Relaxed structures: Ti2RhNiSb2

In Ti2RhNiSb2, one Sb atom in 8 (next to 3 Ni, 1 Rh and 6 Ti) was replaced by P or Ga. All runs used one cell of 24 atoms, in which the atoms and the lattice relaxed.

Ti2RhNiSb2 (R3m), relaxed in r2SCAN:
{"group": "R3m", "cell": {"a": 4.24, "c": 20.973}, "sites": [["Ni", "3a", 0, 0, 0.8787], ["Rh", "3a", 0, 0, 0.3753], ["Sb", "3a", 0, 0, 0.2491], ["Sb", "3a", 0, 0, 0.7562], ["Ti", "3a", 0, 0, 0.5027], ["Ti", "3a", 0, 0, 0.9999]]}

Ti2RhNiSb2 (R3m), relaxed in r2SCAN+rVV10:
{"group": "R3m", "cell": {"a": 4.226, "c": 20.91}, "sites": [["Ni", "3a", 0, 0, 0.8787], ["Rh", "3a", 0, 0, 0.3753], ["Sb", "3a", 0, 0, 0.2491], ["Sb", "3a", 0, 0, 0.7563], ["Ti", "3a", 0, 0, 0.5028], ["Ti", "3a", 0, 0, 0.9998]]}

Ti2RhNiSb2 (R3m), relaxed in HISS:
{"group": "R3m", "cell": {"a": 4.205, "c": 20.794}, "sites": [["Ni", "3a", 0, 0, 0.8782], ["Rh", "3a", 0, 0, 0.3757], ["Sb", "3a", 0, 0, 0.2494], ["Sb", "3a", 0, 0, 0.756], ["Ti", "3a", 0, 0, 0.5028], ["Ti", "3a", 0, 0, 0.9998]]}

Ti2RhNiSb2 (R3m), relaxed in HSE06:
{"group": "R3m", "cell": {"a": 4.216, "c": 20.897}, "sites": [["Ni", "3a", 0, 0, 0.1215], ["Rh", "3a", 0, 0, 0.6247], ["Sb", "3a", 0, 0, 0.2437], ["Sb", "3a", 0, 0, 0.7508], ["Ti", "3a", 0, 0, 0.0001], ["Ti", "3a", 0, 0, 0.4973]]}

P substituting for Sb (next to 3 Ni, 1 Rh and 6 Ti) in Ti2RhNiSb2 (R3m), 1 in 8, spin-polarized, relaxed in r2SCAN:
{"group": "R3m", "cell": {"a": 8.434, "c": 20.761}, "sites": [["Ni", "3a", 0, 0, 0.3785], ["Ni", "9b", 0.0327, 0.5163, 0.3811], ["P", "3a", 0, 0, 0.751], ["Rh", "3a", 0, 0, 0.869], ["Rh", "9b", 0.1677, 0.3354, 0.2081], ["Sb", "3a", 0, 0, 0.2555], ["Sb", "9b", 0.0037, 0.5019, 0.7481], ["Sb", "9b", 0.1668, 0.3336, 0.5897], ["Ti", "3a", 0, 0, 0.0033], ["Ti", "3a", 0, 0, 0.4995], ["Ti", "9b", 0.0069, 0.5034, 0.4984], ["Ti", "9b", 0.1706, 0.3413, 0.3383]]}

P substituting for Sb (next to 3 Ni, 1 Rh and 6 Ti) in Ti2RhNiSb2 (R3m), 1 in 8, spin-polarized, relaxed in PBEsol:
{"group": "R3m", "cell": {"a": 8.36, "c": 20.689}, "sites": [["Ni", "3a", 0, 0, 0.3788], ["Ni", "9b", 0.0282, 0.5141, 0.381], ["P", "3a", 0, 0, 0.7506], ["Rh", "3a", 0, 0, 0.8688], ["Rh", "9b", 0.1676, 0.3353, 0.2082], ["Sb", "3a", 0, 0, 0.2561], ["Sb", "9b", 0.0031, 0.5016, 0.7483], ["Sb", "9b", 0.1676, 0.3352, 0.5901], ["Ti", "3a", 0, 0, 0.0031], ["Ti", "3a", 0, 0, 0.4994], ["Ti", "9b", 0.0058, 0.5029, 0.498], ["Ti", "9b", 0.1707, 0.3414, 0.338]]}

P substituting for Sb (next to 3 Ni, 1 Rh and 6 Ti) in Ti2RhNiSb2 (R3m), 1 in 8, spin-polarized, relaxed in r2SCAN+rVV10:
{"group": "R3m", "cell": {"a": 8.406, "c": 20.707}, "sites": [["Ni", "3a", 0, 0, 0.6215], ["Ni", "9b", 0.1826, 0.3653, 0.9523], ["P", "3a", 0, 0, 0.2491], ["Rh", "3a", 0, 0, 0.1309], ["Rh", "9b", 0.002, 0.501, 0.1252], ["Sb", "3a", 0, 0, 0.7444], ["Sb", "9b", 0.0005, 0.5002, 0.7435], ["Sb", "9b", 0.1685, 0.337, 0.5852], ["Ti", "3a", 0, 0, 0.5006], ["Ti", "3a", 0, 0, 0.9968], ["Ti", "9b", 0.0078, 0.5039, 0.9951], ["Ti", "9b", 0.17, 0.3399, 0.835]]}

P substituting for Sb (next to 3 Ni, 1 Rh and 6 Ti) in Ti2RhNiSb2 (R3m), 1 in 8, spin-polarized, relaxed in HISS:
{"group": "R3m", "cell": {"a": 8.395, "c": 20.749}, "sites": [["Ni", "3a", 0, 0, 0.3805], ["Ni", "9b", 0.0129, 0.5065, 0.3819], ["P", "3a", 0, 0, 0.7504], ["Rh", "3a", 0, 0, 0.8681], ["Rh", "9b", 0.1669, 0.3339, 0.2073], ["Sb", "3a", 0, 0, 0.2561], ["Sb", "9b", 0.167, 0.334, 0.0822], ["Sb", "9b", 0.1673, 0.3345, 0.5887], ["Ti", "3a", 0, 0, 0.005], ["Ti", "3a", 0, 0, 0.4996], ["Ti", "9b", 0.0056, 0.5028, 0.4986], ["Ti", "9b", 0.1707, 0.3414, 0.3373]]}

P substituting for Sb (next to 3 Ni, 1 Rh and 6 Ti) in Ti2RhNiSb2 (R3m), 1 in 8, spin-polarized, relaxed in HSE06:
{"group": "R3m", "cell": {"a": 8.396, "c": 20.698}, "sites": [["Ni", "3a", 0, 0, 0.622], ["Ni", "9b", 0.1831, 0.3663, 0.952], ["P", "3a", 0, 0, 0.2483], ["Rh", "3a", 0, 0, 0.1302], ["Rh", "9b", 0.0017, 0.5008, 0.1256], ["Sb", "3a", 0, 0, 0.7449], ["Sb", "9b", 0.1675, 0.3349, 0.0769], ["Sb", "9b", 0.1687, 0.3373, 0.5852], ["Ti", "3a", 0, 0, 0.5008], ["Ti", "3a", 0, 0, 0.9975], ["Ti", "9b", 0.0066, 0.5033, 0.9952], ["Ti", "9b", 0.1704, 0.3409, 0.8346]]}

Ga substituting for Sb (next to 3 Ni, 1 Rh and 6 Ti) in Ti2RhNiSb2 (R3m), 1 in 8, relaxed in r2SCAN:
{"group": "R3m", "cell": {"a": 8.443, "c": 20.834}, "sites": [["Ga", "3a", 0, 0, 0.2495], ["Ni", "3a", 0, 0, 0.6213], ["Ni", "9b", 0.1688, 0.3376, 0.9553], ["Rh", "3a", 0, 0, 0.1253], ["Rh", "9b", 0.0018, 0.5009, 0.1246], ["Sb", "3a", 0, 0, 0.7438], ["Sb", "9b", 0.0002, 0.5001, 0.7443], ["Sb", "9b", 0.1669, 0.3339, 0.5843], ["Ti", "3a", 0, 0, 0.4997], ["Ti", "3a", 0, 0, 0.9974], ["Ti", "9b", 0.0122, 0.5061, 0.9949], ["Ti", "9b", 0.1705, 0.3409, 0.8351]]}

Ga substituting for Sb (next to 3 Ni, 1 Rh and 6 Ti) in Ti2RhNiSb2 (R3m), 1 in 8, relaxed in PBEsol:
{"group": "R3m", "cell": {"a": 8.39, "c": 20.706}, "sites": [["Ga", "3a", 0, 0, 0.7504], ["Ni", "3a", 0, 0, 0.3787], ["Ni", "9b", 0.0042, 0.5021, 0.3781], ["Rh", "3a", 0, 0, 0.8747], ["Rh", "9b", 0.1674, 0.3349, 0.2087], ["Sb", "3a", 0, 0, 0.2562], ["Sb", "9b", 0.0006, 0.5003, 0.749], ["Sb", "9b", 0.1668, 0.3336, 0.5891], ["Ti", "3a", 0, 0, 0.0027], ["Ti", "3a", 0, 0, 0.5001], ["Ti", "9b", 0.0071, 0.5035, 0.4983], ["Ti", "9b", 0.1723, 0.3447, 0.3384]]}

Ga substituting for Sb (next to 3 Ni, 1 Rh and 6 Ti) in Ti2RhNiSb2 (R3m), 1 in 8, relaxed in r2SCAN+rVV10:
{"group": "R3m", "cell": {"a": 8.416, "c": 20.773}, "sites": [["Ga", "3a", 0, 0, 0.2496], ["Ni", "3a", 0, 0, 0.6214], ["Ni", "9b", 0.1688, 0.3376, 0.9553], ["Rh", "3a", 0, 0, 0.1253], ["Rh", "9b", 0.0017, 0.5009, 0.1246], ["Sb", "3a", 0, 0, 0.7438], ["Sb", "9b", 0.0003, 0.5001, 0.7442], ["Sb", "9b", 0.1669, 0.3339, 0.5843], ["Ti", "3a", 0, 0, 0.4998], ["Ti", "3a", 0, 0, 0.9973], ["Ti", "9b", 0.0119, 0.5059, 0.9949], ["Ti", "9b", 0.1704, 0.3408, 0.8352]]}

Ga substituting for Sb (next to 3 Ni, 1 Rh and 6 Ti) in Ti2RhNiSb2 (R3m), 1 in 8, relaxed in HISS:
{"group": "R3m", "cell": {"a": 8.38, "c": 20.651}, "sites": [["Ga", "3a", 0, 0, 0.2495], ["Ni", "3a", 0, 0, 0.6216], ["Ni", "9b", 0.1691, 0.3381, 0.9556], ["Rh", "3a", 0, 0, 0.1244], ["Rh", "9b", 0.0024, 0.5012, 0.1245], ["Sb", "3a", 0, 0, 0.7442], ["Sb", "9b", 0.1673, 0.3346, 0.0777], ["Sb", "9b", 0.1679, 0.3358, 0.5843], ["Ti", "3a", 0, 0, 0.4999], ["Ti", "3a", 0, 0, 0.9976], ["Ti", "9b", 0.0143, 0.5071, 0.9951], ["Ti", "9b", 0.1706, 0.3413, 0.8346]]}

Ga substituting for Sb (next to 3 Ni, 1 Rh and 6 Ti) in Ti2RhNiSb2 (R3m), 1 in 8, relaxed in HSE06:
{"group": "R3m", "cell": {"a": 8.405, "c": 20.742}, "sites": [["Ga", "3a", 0, 0, 0.2495], ["Ni", "3a", 0, 0, 0.6215], ["Ni", "9b", 0.1683, 0.3366, 0.9555], ["Rh", "3a", 0, 0, 0.1247], ["Rh", "9b", 0.0019, 0.501, 0.1245], ["Sb", "3a", 0, 0, 0.744], ["Sb", "9b", 0.1669, 0.3338, 0.0776], ["Sb", "9b", 0.1673, 0.3345, 0.5843], ["Ti", "3a", 0, 0, 0.4997], ["Ti", "3a", 0, 0, 0.9976], ["Ti", "9b", 0.0125, 0.5062, 0.9952], ["Ti", "9b", 0.1704, 0.3409, 0.8347]]}
